Relaxed crystal structures

TlEuCl3 (R-3c), relaxed in r2SCAN+rVV10:
{"group": "R-3c", "cell": {"a": 7.828, "c": 17.797}, "sites": [["Tl", "6a", 0, 0, 0.25], ["Eu", "6b", 0, 0, 0], ["Cl", "18e", 0.3986, 0, 0.25]]}

LiEuCl3 (Cmcm), relaxed in r2SCAN+rVV10:
{"group": "Cmcm", "cell": {"a": 3.933, "b": 12.1, "c": 9.06}, "sites": [["Li", "4a", 0, 0, 0], ["Eu", "4c", 0, 0.2543, 0.25], ["Cl", "4c", 0, 0.929, 0.25], ["Cl", "8f", 0, 0.6404, 0.0589]]}

NaEuCl3 (Cmcm), relaxed in r2SCAN+rVV10:
{"group": "Cmcm", "cell": {"a": 3.974, "b": 13.023, "c": 9.376}, "sites": [["Na", "4a", 0, 0, 0], ["Eu", "4c", 0, 0.252, 0.25], ["Cl", "4c", 0, 0.9097, 0.25], ["Cl", "8f", 0, 0.6473, 0.0643]]}

KEuCl3 (Cmcm), relaxed in r2SCAN+rVV10:
{"group": "Cmcm", "cell": {"a": 4.022, "b": 14.773, "c": 9.534}, "sites": [["K", "4a", 0, 0, 0], ["Eu", "4c", 0, 0.2486, 0.25], ["Cl", "4c", 0, 0.8849, 0.25], ["Cl", "8f", 0, 0.6574, 0.0681]]}

NaEuCl3 (R3c), relaxed in r2SCAN+rVV10:
{"group": "R3c", "cell": {"a": 7.107, "c": 18.869}, "sites": [["Na", "6a", 0, 0, 0.303], ["Eu", "6a", 0, 0, 0.0059], ["Cl", "18b", 0.024, 0.3746, 0.0685]]}

LiEuCl3 (R3c), relaxed in r2SCAN+rVV10:
{"group": "R3c", "cell": {"a": 6.832, "c": 17.395}, "sites": [["Li", "6a", 0, 0, 0.31], ["Eu", "6a", 0, 0, 0.0233], ["Cl", "18b", 0.0067, 0.4025, 0.0695]]}
